Relaxed structures: Hg0.25Cd0.6875Mg0.0625Te/InSb on InSb(110)

Each layer is strained to the substrate's lattice, and an alloy is one quasirandom cell.

Bulk Hg0.25Cd0.6875Mg0.0625Te, strained in its (110) plane (11 Cd, 4 Hg, 1 Mg and 16 Te atoms), relaxed in r2SCAN+rVV10:
32
Lattice="9.2306 0 0 0 13.054 0 0 0 9.225" pbc="T T T"
Te 2.302 4.896 1.15
Te 6.928 4.898 1.154
Cd -0.001 6.536 1.16
Hg 4.613 6.533 1.157
Te 2.308 11.392 1.174
Te 6.923 11.41 1.153
Hg 0.005 13.046 1.155
Hg 4.61 13.047 1.155
Te 4.619 1.632 3.464
Te 9.225 1.631 3.464
Hg 2.307 3.264 3.462
Cd 6.921 3.268 3.459
Te 0.025 8.181 3.459
Te 4.589 8.187 3.465
Mg 2.304 9.79 3.46
Cd 6.924 9.782 3.462
Te 2.308 11.402 5.737
Te 2.308 4.902 5.775
Te 6.924 4.9 5.765
Cd 0 6.533 5.759
Cd 4.617 6.531 5.757
Te 6.923 11.423 5.764
Cd 0.008 13.046 5.767
Cd 4.609 13.046 5.766
Te 0.002 1.631 8.069
Te 4.615 1.63 8.068
Cd 2.309 3.259 8.075
Cd 6.923 3.263 8.073
Te 0.002 8.16 8.072
Te 4.615 8.166 8.064
Cd 2.307 9.798 8.066
Cd 6.926 9.79 8.068

A superlattice of the two layers (22 Cd, 8 Hg, 32 In, 2 Mg, 32 Sb and 32 Te atoms), relaxed in r2SCAN:
128
Lattice="9.2306 0 0 0 13.054 0 0 0 36.9112" pbc="T T T"
Hg 0.009 0.036 1.005
Hg 4.606 0.035 0.998
Hg 4.607 6.617 0.992
Cd 0 6.494 1.124
Te 2.326 4.846 1.196
Te 6.9 4.853 1.197
Te 2.308 11.35 1.207
Te 6.923 11.371 1.184
Te 4.623 1.499 3.467
Te 9.22 1.508 3.466
Hg 2.31 3.118 3.479
Cd 6.917 3.138 3.472
Te 0.032 8.079 3.477
Te 4.584 8.072 3.469
Mg 2.312 9.678 3.462
Cd 6.917 9.66 3.459
Te 2.307 11.298 5.729
Te 2.307 4.8 5.768
Te 6.924 4.801 5.76
Cd 0.001 6.432 5.774
Cd 4.615 6.429 5.763
Te 6.925 11.319 5.755
Cd 0.008 12.943 5.779
Cd 4.608 12.939 5.781
Te 0.001 1.531 8.078
Te 4.615 1.531 8.077
Cd 2.309 3.16 8.069
Cd 6.922 3.167 8.068
Te 0.002 8.063 8.082
Te 4.614 8.067 8.069
Cd 2.307 9.703 8.06
Cd 6.925 9.692 8.06
Te 2.299 4.8 10.37
Te 6.926 4.804 10.373
Hg 4.609 6.44 10.388
Cd 9.228 6.442 10.395
Te 2.308 11.291 10.397
Te 6.923 11.311 10.373
Hg 0.006 12.947 10.389
Hg 4.609 12.949 10.389
Te 4.618 1.531 12.702
Te 9.223 1.529 12.702
Hg 2.305 3.165 12.673
Cd 6.92 3.167 12.667
Te 0.03 8.083 12.698
Te 4.587 8.087 12.702
Mg 2.306 9.685 12.669
Cd 6.924 9.677 12.673
Te 2.309 11.284 14.944
Te 2.309 4.792 14.994
Te 6.924 4.794 14.977
Cd 0.001 6.419 14.986
Cd 4.616 6.418 14.984
Te 6.923 11.307 14.983
Cd 0.009 12.924 14.99
Cd 4.608 12.925 14.989
Te 0.002 1.561 17.283
Te 4.616 1.56 17.283
Te 0.002 8.094 17.291
Te 4.615 8.094 17.291
Cd 2.309 3.238 17.365
Cd 6.924 3.241 17.353
Cd 2.309 9.776 17.351
Cd 6.923 9.769 17.366
Sb 2.309 4.932 19.572
Sb 6.923 4.929 19.567
Sb 2.308 11.461 19.565
Sb 6.924 11.461 19.573
In 0.001 0.005 19.694
In 4.616 0.005 19.694
In 0 6.529 19.694
In 4.617 6.529 19.694
Sb 0.001 1.743 21.913
Sb 4.616 1.743 21.913
In 2.308 3.379 21.913
In 6.924 3.378 21.909
Sb 0 8.268 21.913
Sb 4.616 8.269 21.912
In 2.308 9.904 21.905
In 6.924 9.905 21.912
In 0.001 0.099 24.21
In 4.615 0.099 24.211
Sb 2.308 4.994 24.23
Sb 6.923 4.993 24.229
In 0 6.627 24.213
In 4.616 6.626 24.211
Sb 2.308 11.518 24.226
Sb 6.923 11.52 24.23
Sb 0.001 1.731 26.52
Sb 4.615 1.731 26.521
In 2.308 3.362 26.536
In 6.923 3.363 26.535
Sb 0 8.258 26.524
Sb 4.616 8.259 26.519
In 2.308 9.89 26.535
In 6.923 9.89 26.536
In 0.001 0.097 28.823
In 4.615 0.099 28.825
Sb 2.308 4.995 28.844
Sb 6.923 4.995 28.844
In 0 6.626 28.83
In 4.615 6.627 28.823
Sb 2.308 11.52 28.846
Sb 6.923 11.521 28.844
Sb 0 1.733 31.127
Sb 4.615 1.73 31.132
Sb 0 8.258 31.137
Sb 4.616 8.259 31.129
In 2.308 3.364 31.153
In 6.923 3.364 31.154
In 2.307 9.89 31.159
In 6.924 9.891 31.155
In 0 0.107 33.432
In 4.616 0.101 33.438
In 4.616 6.625 33.432
Sb 2.301 5.006 33.456
Sb 6.93 5.003 33.46
In -0.001 6.652 33.458
Sb 2.304 11.527 33.467
Sb 6.926 11.527 33.462
Sb 4.613 1.705 35.748
In 2.306 3.312 35.712
In 6.924 3.308 35.717
Sb 4.616 8.254 35.723
In 2.276 9.82 35.715
In 6.956 9.821 35.711
Sb 0.002 1.702 35.75
Sb 0 8.18 35.814
